Relaxed structures: P-31m Ta2N(10-10) on Pna21 LiB3O5(100)

3 cells of Ta2N(10-10) on 2 of LiB3O5(100), with [1-210] along [001]; the film is strained by −0.8% and −2.1% in the plane and +1.3% along its normal. The learned potential PET-MAD placed the film on the substrate, for up to three pairs of terminations. DFT then relaxed up to 6 Å on each side of the interface, with the rest of the substrate held and the rest of the film rigid, and the same atoms of each slab alone.

The interface (60 B, 20 Li, 27 N, 100 O and 54 Ta atoms), relaxed in r2SCAN+rVV10:
261
Lattice="5.168 0 0 0 14.6557 0 0 0 48" pbc="T T F"
O 3.68 0.762 6.894
O 3.68 8.09 6.894
B 3.414 2.059 7.361
B 3.414 9.387 7.361
B 2.969 7.091 7.467
B 2.969 14.419 7.467
O 4.255 3.017 7.584
O 4.255 10.345 7.584
O 3.583 5.865 7.728
O 3.583 13.193 7.728
O 2.062 2.289 7.797
O 2.062 9.616 7.797
O 1.71 7.278 7.985
O 1.71 14.605 7.985
Li 2.756 4.109 8.12
Li 2.756 11.436 8.12
B 1.464 1.24 8.435
B 1.464 8.568 8.435
B 4.419 6.055 8.818
B 4.419 13.383 8.818
O 0.214 5.122 9.127
O 0.214 12.449 9.127
Li 5.064 3.164 9.25
Li 5.064 10.492 9.25
O 0.797 1.462 9.588
O 4.262 7.159 9.565
O 0.797 8.789 9.588
O 4.262 14.487 9.565
O 2.259 4.604 10.027
B 1.234 5.503 9.995
O 2.259 11.932 10.027
B 1.234 12.831 9.995
B 0.185 0.371 10.369
B 0.185 7.699 10.369
O 1.188 6.656 10.707
O 1.188 13.984 10.707
O 3.782 2.988 10.869
O 3.782 10.316 10.869
B 2.855 4.081 11.249
B 2.855 11.409 11.249
O 4.806 0.922 11.598
B 3.791 1.84 11.585
O 4.806 8.25 11.598
B 3.791 9.168 11.585
O 3.61 5.173 11.902
O 3.61 12.501 11.902
O 1.802 3.636 12.158
Li 2.576 6.838 12.179
O 1.802 10.964 12.158
Li 2.576 14.166 12.179
O 2.729 1.467 12.398
O 2.729 8.795 12.398
B 1.827 2.453 12.806
B 1.827 9.78 12.806
B 4.411 4.875 12.965
B 4.411 12.203 12.965
O 0.145 5.861 13.373
O 0.145 13.188 13.373
Li 5.16 0.49 13.592
O 4.386 3.692 13.613
Li 5.16 7.818 13.592
O 4.386 11.02 13.613
O 1.026 2.155 13.869
O 1.026 9.482 13.869
B 1.218 5.494 14.178
O 2.232 6.413 14.174
B 1.218 12.822 14.178
O 2.232 13.741 14.174
B 0.273 3.248 14.526
B 0.273 10.576 14.526
O 1.223 4.335 14.885
O 1.223 11.663 14.885
O 3.807 0.671 15.037
O 3.807 7.999 15.037
B 2.857 6.912 15.396
B 2.857 14.24 15.396
B 3.802 1.83 15.744
O 4.816 2.749 15.748
B 3.802 9.158 15.744
O 4.816 10.077 15.748
O 3.61 5.818 16.053
O 3.61 13.146 16.053
O 1.802 0.028 16.309
Li 2.576 4.154 16.33
O 1.802 7.356 16.309
Li 2.576 11.482 16.33
O 2.729 2.197 16.549
O 2.729 9.524 16.549
B 1.827 1.211 16.957
B 1.827 8.539 16.957
B 4.411 6.116 17.116
B 4.411 13.444 17.116
O 0.145 5.131 17.524
O 0.145 12.459 17.524
Li 5.16 3.174 17.743
Li 5.16 10.502 17.743
O 4.386 7.3 17.764
O 4.386 14.628 17.764
O 1.026 1.51 18.02
O 1.026 8.837 18.02
O 2.232 4.579 18.325
B 1.218 5.498 18.329
O 2.232 11.907 18.325
B 1.218 12.826 18.329
B 0.273 0.416 18.677
B 0.273 7.743 18.677
O 1.223 6.657 19.036
O 1.223 13.985 19.036
O 3.807 2.993 19.188
O 3.807 10.321 19.188
B 2.857 4.08 19.547
B 2.857 11.408 19.547
O 4.816 0.915 19.899
B 3.802 1.834 19.895
O 4.816 8.243 19.899
B 3.802 9.162 19.895
O 3.61 5.173 20.204
O 3.61 12.501 20.204
O 1.802 3.636 20.46
Li 2.576 6.838 20.481
O 1.802 10.964 20.46
Li 2.576 14.166 20.481
O 2.729 1.467 20.7
O 2.729 8.795 20.7
B 1.827 2.453 21.108
B 1.827 9.78 21.108
B 4.411 4.875 21.267
B 4.411 12.203 21.267
O 0.145 5.861 21.675
O 0.145 13.188 21.675
Li 5.16 0.49 21.894
O 4.386 3.692 21.915
Li 5.16 7.818 21.894
O 4.386 11.02 21.915
O 1.028 2.159 22.175
O 1.023 9.483 22.16
O 2.267 13.706 22.432
B 1.197 5.501 22.518
O 2.195 6.435 22.55
B 1.232 12.81 22.456
B 0.262 3.242 22.823
B 0.278 10.579 22.818
O 1.205 4.332 23.21
O 1.232 11.659 23.172
O 3.824 0.624 23.361
O 3.742 8.053 23.39
B 2.861 14.189 23.678
B 2.69 7.073 23.764
O 4.773 2.744 24.03
O 4.862 10.083 24.05
B 3.797 1.778 24.07
B 3.856 9.186 24.12
O 3.571 13.055 24.339
O 1.577 7.694 24.467
O 1.766 14.652 24.517
O 3.296 6.053 24.646
Li 2.65 4.131 24.663
Li 2.512 11.464 24.667
O 2.741 2.119 24.913
O 2.912 9.539 25.099
B 1.774 1.146 25.214
B 1.819 8.698 25.324
B 4.339 13.292 25.442
B 4.242 6.255 25.61
O 5.11 5.193 25.715
Li 0.184 3.198 25.923
O 0.037 12.262 25.893
O 4.275 14.49 26.055
O 0.872 1.455 26.198
Li 4.793 10.347 26.346
O 1.044 8.919 26.444
B 1.09 5.353 26.467
O 4.38 7.299 26.496
B 1.201 12.623 26.585
O 1.75 4.208 26.726
O 2.282 11.81 26.698
B 0.154 0.354 26.883
O 1.539 6.576 26.883
O 1.263 13.947 26.962
B 0.544 7.638 27.14
N 4.901 0.665 28.327
N 4.685 10.393 28.564
N 4.801 5.391 28.706
Ta 3.095 6.495 28.733
Ta 3.006 11.499 28.685
Ta 1.396 4.27 28.849
Ta 1.194 9.214 28.81
Ta 3.218 1.656 28.91
Ta 1.407 14.121 28.984
N 2.163 7.862 30.119
Ta 0.476 1.718 30.239
N 2.201 2.971 30.237
Ta 3.967 4.183 30.216
Ta 0.435 6.652 30.192
Ta 3.88 9.107 30.162
Ta 0.449 11.544 30.199
Ta 3.979 13.948 30.219
N 2.21 12.723 30.259
Ta 3.019 6.668 31.721
N 4.788 0.528 31.833
Ta 3.042 1.764 31.793
Ta 1.329 4.156 31.808
N 4.776 5.442 31.797
Ta 1.313 9.067 31.765
N 4.753 10.309 31.786
Ta 3.036 11.543 31.763
Ta 1.337 13.916 31.851
N 2.183 0.54 33.329
Ta 0.463 1.79 33.343
Ta 3.904 4.187 33.318
N 2.182 5.438 33.305
Ta 0.459 6.681 33.306
Ta 3.894 9.044 33.295
N 2.175 10.302 33.303
Ta 0.446 11.547 33.315
Ta 3.904 13.944 33.338
Ta 3.04 1.765 34.867
N 4.762 2.983 34.868
Ta 1.314 4.199 34.869
Ta 3.04 6.65 34.867
N 4.762 7.868 34.868
Ta 1.314 9.084 34.869
Ta 3.04 11.535 34.867
N 4.762 12.753 34.868
Ta 1.314 13.969 34.869
N 2.177 0.537 36.424
Ta 0.449 1.779 36.413
Ta 3.905 4.182 36.411
N 2.177 5.423 36.424
Ta 0.449 6.664 36.413
Ta 3.905 9.067 36.411
N 2.177 10.308 36.424
Ta 0.449 11.549 36.413
Ta 3.905 13.953 36.411
N 4.762 0.539 37.95
Ta 1.329 4.174 37.949
N 4.762 5.424 37.95
Ta 1.329 9.059 37.949
N 4.762 10.309 37.95
Ta 1.329 13.944 37.949
Ta 3.024 1.786 37.951
Ta 3.024 6.671 37.951
Ta 3.024 11.557 37.951
Ta 0.473 1.766 39.502
Ta 3.886 4.193 39.497
Ta 0.473 6.651 39.502
Ta 3.886 9.078 39.497
Ta 0.473 11.536 39.502
Ta 3.886 13.964 39.497
N 2.181 2.982 39.557
N 2.181 7.867 39.557
N 2.181 12.752 39.557
Ta 3.082 1.587 40.914
Ta 1.278 4.378 40.905
Ta 3.082 6.473 40.914
Ta 1.278 9.263 40.905
Ta 3.082 11.358 40.914
Ta 1.278 14.148 40.905
N 4.759 0.533 41.068
N 4.759 5.418 41.068
N 4.759 10.303 41.068

The strained slab of P-31m Ta2N(10-10) alone (27 N and 54 Ta atoms), relaxed in r2SCAN+rVV10:
81
Lattice="5.168 0 0 0 14.6557 0 0 0 25.6" pbc="T T F"
N 4.848 0.582 6.62
N 4.849 5.467 6.62
N 4.848 10.352 6.62
Ta 3.194 1.655 6.779
Ta 1.335 4.394 6.779
Ta 3.194 6.54 6.779
Ta 1.335 9.279 6.779
Ta 3.194 11.426 6.779
Ta 1.335 14.164 6.779
N 2.265 3.025 8.11
N 2.265 7.91 8.11
N 2.265 12.795 8.11
Ta 0.547 1.809 8.15
Ta 3.982 4.24 8.151
Ta 0.547 6.694 8.15
Ta 3.982 9.125 8.151
Ta 0.547 11.58 8.15
Ta 3.982 14.011 8.151
N 4.849 0.582 9.739
Ta 3.118 1.826 9.701
Ta 1.412 4.224 9.701
N 4.849 5.468 9.739
Ta 3.118 6.711 9.701
Ta 1.412 9.109 9.701
N 4.849 10.353 9.739
Ta 3.118 11.596 9.701
Ta 1.412 13.994 9.701
N 2.265 0.582 11.246
N 2.265 5.467 11.246
N 2.265 10.353 11.246
Ta 0.54 1.827 11.256
Ta 3.99 4.222 11.255
Ta 0.54 6.713 11.255
Ta 3.99 9.108 11.255
Ta 0.54 11.598 11.255
Ta 3.99 13.993 11.255
Ta 3.127 1.808 12.799
N 4.85 3.026 12.799
Ta 1.402 4.242 12.801
Ta 3.127 6.693 12.799
N 4.85 7.911 12.799
Ta 1.402 9.127 12.801
Ta 3.127 11.578 12.799
N 4.85 12.796 12.799
Ta 1.402 14.012 12.801
Ta 0.537 1.822 14.344
Ta 3.992 4.225 14.342
Ta 0.537 6.707 14.344
Ta 3.992 9.11 14.342
Ta 0.537 11.592 14.344
Ta 3.992 13.996 14.342
N 2.265 0.581 14.355
N 2.265 5.466 14.355
N 2.265 10.351 14.355
N 4.85 0.582 15.881
Ta 3.112 1.829 15.883
Ta 1.416 4.217 15.88
N 4.85 5.467 15.881
Ta 3.112 6.715 15.883
Ta 1.416 9.102 15.88
N 4.85 10.352 15.881
Ta 3.112 11.6 15.883
Ta 1.416 13.988 15.88
Ta 0.561 1.809 17.434
Ta 3.973 4.236 17.428
Ta 0.561 6.694 17.434
Ta 3.973 9.121 17.428
Ta 0.561 11.579 17.434
Ta 3.973 14.007 17.428
N 2.269 3.025 17.489
N 2.269 7.91 17.489
N 2.269 12.795 17.489
Ta 3.17 1.631 18.845
Ta 1.365 4.421 18.836
Ta 3.17 6.516 18.845
Ta 1.365 9.306 18.836
Ta 3.17 11.401 18.845
Ta 1.365 14.191 18.836
N 4.846 0.576 18.999
N 4.846 5.461 18.999
N 4.846 10.346 18.999

The interface (60 B, 20 Li, 27 N, 100 O and 54 Ta atoms), relaxed in r2SCAN+rVV10:
261
Lattice="5.168 0 0 0 14.6557 0 0 0 50.4" pbc="T T F"
O 3.79 5.808 6.745
O 3.79 13.135 6.745
Li 2.333 4.88 6.971
Li 2.333 12.208 6.971
B 4.617 6.177 7.651
B 4.617 13.505 7.651
O 0.746 5.587 7.827
O 0.746 12.915 7.827
O 4.349 7.164 8.658
O 4.349 14.492 8.658
B 1.383 5.574 9.039
B 1.383 12.902 9.039
O 2.307 4.622 9.212
O 2.307 11.95 9.212
B 5.109 7.316 9.756
B 5.109 14.644 9.756
O 1.085 6.553 9.992
O 1.085 13.88 9.992
O 3.796 3.004 10.105
O 3.796 10.332 10.105
B 2.874 4.096 10.434
B 2.874 11.424 10.434
O 4.77 0.892 10.738
B 3.73 1.834 10.719
O 4.77 8.22 10.738
B 3.73 9.162 10.719
O 3.629 5.192 11.118
O 3.629 12.52 11.118
O 1.815 3.664 11.362
Li 2.462 6.777 11.444
O 1.815 10.992 11.362
Li 2.462 14.105 11.444
O 2.654 1.442 11.512
O 2.654 8.769 11.512
B 1.806 2.467 11.97
B 1.806 9.795 11.97
B 4.421 4.878 12.176
B 4.421 12.206 12.176
O 0.15 5.87 12.591
O 0.15 13.198 12.591
Li 5.164 0.508 12.833
O 4.39 3.704 12.833
Li 5.164 7.836 12.833
O 4.39 11.032 12.833
O 1.022 2.164 13.051
O 1.022 9.492 13.051
B 1.218 5.494 13.388
O 2.232 6.413 13.384
B 1.218 12.822 13.388
O 2.232 13.741 13.384
B 0.273 3.248 13.735
B 0.273 10.576 13.735
O 1.223 4.335 14.094
O 1.223 11.663 14.094
O 3.807 0.671 14.247
O 3.807 7.999 14.247
B 2.857 6.912 14.606
B 2.857 14.24 14.606
B 3.802 1.83 14.953
O 4.816 2.749 14.957
B 3.802 9.158 14.953
O 4.816 10.077 14.957
O 3.61 5.818 15.262
O 3.61 13.146 15.262
O 1.802 0.028 15.519
Li 2.576 4.154 15.54
O 1.802 7.356 15.519
Li 2.576 11.482 15.54
O 2.729 2.197 15.758
O 2.729 9.524 15.758
B 1.827 1.211 16.167
B 1.827 8.539 16.167
B 4.411 6.116 16.325
B 4.411 13.444 16.325
O 0.145 5.131 16.734
O 0.145 12.459 16.734
Li 5.16 3.174 16.952
O 4.386 7.3 16.973
Li 5.16 10.502 16.952
O 4.386 14.628 16.973
O 1.026 1.51 17.23
O 1.026 8.837 17.23
O 2.232 4.579 17.535
B 1.218 5.498 17.539
O 2.232 11.907 17.535
B 1.218 12.826 17.539
B 0.273 0.416 17.886
B 0.273 7.743 17.886
O 1.223 6.657 18.245
O 1.223 13.985 18.245
O 3.807 2.993 18.398
O 3.807 10.321 18.398
B 2.857 4.08 18.757
B 2.857 11.408 18.757
O 4.816 0.915 19.108
B 3.802 1.834 19.104
O 4.816 8.243 19.108
B 3.802 9.162 19.104
O 3.61 5.173 19.413
O 3.61 12.501 19.413
O 1.802 3.636 19.67
Li 2.576 6.838 19.691
O 1.802 10.964 19.67
Li 2.576 14.166 19.691
O 2.729 1.467 19.909
O 2.729 8.795 19.909
B 1.827 2.453 20.318
B 1.827 9.78 20.318
B 4.411 4.875 20.476
B 4.411 12.203 20.476
O 0.145 5.861 20.885
O 0.145 13.188 20.885
Li 5.16 0.49 21.103
O 4.386 3.692 21.124
Li 5.16 7.818 21.103
O 4.386 11.02 21.124
O 1.026 2.155 21.381
O 1.026 9.482 21.381
B 1.218 5.494 21.69
O 2.232 6.413 21.686
B 1.218 12.822 21.69
O 2.232 13.741 21.686
B 0.273 3.248 22.037
B 0.273 10.576 22.037
O 1.223 4.335 22.396
O 1.223 11.663 22.396
O 3.807 0.671 22.549
O 3.807 7.999 22.549
B 2.857 6.912 22.908
B 2.857 14.24 22.908
B 3.802 1.83 23.255
O 4.816 2.749 23.259
B 3.802 9.158 23.255
O 4.816 10.077 23.259
O 3.619 5.83 23.588
O 3.614 13.141 23.567
O 1.808 0.026 23.82
Li 2.583 4.186 23.809
O 1.801 7.368 23.811
Li 2.595 11.491 23.767
O 2.729 2.202 24.056
O 2.732 9.534 24.056
B 1.826 1.212 24.462
B 1.824 8.544 24.469
B 4.401 13.445 24.642
B 4.406 6.13 24.674
O 0.122 5.125 25.118
O 0.107 12.44 25.1
Li 5.045 10.453 25.214
O 4.389 14.643 25.245
Li 5.057 3.153 25.279
O 4.385 7.326 25.287
O 1.021 1.526 25.511
O 1.021 8.873 25.518
O 2.281 4.647 25.882
B 1.194 5.546 25.914
O 2.243 11.952 25.875
B 1.167 12.848 25.9
B 0.249 0.44 26.185
B 0.269 7.769 26.217
O 1.214 6.711 26.541
O 1.189 14.005 26.562
O 3.687 2.916 26.717
O 3.678 10.262 26.667
B 2.538 3.693 26.843
B 2.515 11 26.823
O 4.833 0.923 27.398
O 4.843 8.3 27.437
B 3.768 1.742 27.507
B 3.913 9.243 27.599
O 1.644 3.508 27.831
O 1.635 10.784 27.827
O 2.734 1.447 28.339
B 1.784 2.425 28.71
Li 1.325 14.504 28.71
O 3.165 9.225 28.758
B 1.933 9.898 28.862
Li 4.704 8 29.611
O 0.96 2.187 29.715
O 1.053 9.514 29.793
N 3.712 7.065 31.244
N 3.682 2.197 31.308
Ta 2.016 8.113 31.332
Ta 0.202 10.887 31.33
N 3.674 11.923 31.306
Ta 0.218 1.086 31.39
Ta 1.984 3.259 31.443
Ta 1.981 12.987 31.424
Ta 0.248 6.008 31.481
N 1.108 9.501 32.704
Ta 2.826 0.942 32.814
Ta 4.531 3.396 32.844
N 1.111 4.6 32.802
Ta 2.857 5.806 32.809
Ta 4.552 8.281 32.828
Ta 2.841 10.705 32.829
Ta 4.527 13.189 32.813
N 1.088 14.391 32.761
Ta 1.954 8.296 34.324
Ta 0.254 10.697 34.329
Ta 0.246 0.919 34.367
N 3.683 2.161 34.398
Ta 1.953 3.414 34.38
Ta 0.255 5.802 34.377
N 3.69 7.053 34.392
N 3.682 11.945 34.388
Ta 1.948 13.194 34.364
Ta 2.824 0.918 35.912
N 1.101 2.164 35.909
Ta 4.546 3.412 35.921
Ta 2.828 5.814 35.911
N 1.105 7.063 35.896
Ta 4.55 8.302 35.91
Ta 2.825 10.695 35.911
N 1.1 11.934 35.892
Ta 4.541 13.176 35.914
Ta 0.239 0.943 37.455
Ta 1.964 3.394 37.453
N 3.687 4.612 37.453
Ta 0.239 5.828 37.455
Ta 1.964 8.279 37.453
N 3.687 9.498 37.453
Ta 0.239 10.713 37.455
Ta 1.964 13.165 37.453
N 3.687 14.383 37.453
Ta 2.829 0.926 38.996
N 1.102 2.167 39.009
Ta 4.542 3.408 38.998
Ta 2.829 5.811 38.996
N 1.102 7.052 39.009
Ta 4.542 8.293 38.998
Ta 2.829 10.697 38.996
N 1.102 11.937 39.009
Ta 4.542 13.179 38.998
Ta 0.253 0.918 40.535
N 3.686 2.168 40.536
Ta 1.949 3.416 40.537
Ta 0.253 5.803 40.535
N 3.686 7.053 40.536
Ta 1.949 8.301 40.537
Ta 0.253 10.688 40.535
N 3.686 11.939 40.536
Ta 1.949 13.186 40.537
Ta 2.81 0.937 42.083
Ta 4.566 3.395 42.088
N 1.105 4.611 42.143
Ta 2.81 5.822 42.083
Ta 4.566 8.28 42.088
N 1.105 9.496 42.143
Ta 2.81 10.708 42.083
Ta 4.566 13.165 42.088
N 1.105 14.381 42.143
Ta 0.202 1.122 43.491
Ta 2.006 3.217 43.5
Ta 0.202 6.007 43.491
Ta 2.006 8.102 43.5
Ta 0.202 10.892 43.491
Ta 2.006 12.987 43.5
N 3.683 2.162 43.654
N 3.683 7.047 43.654
N 3.683 11.933 43.654
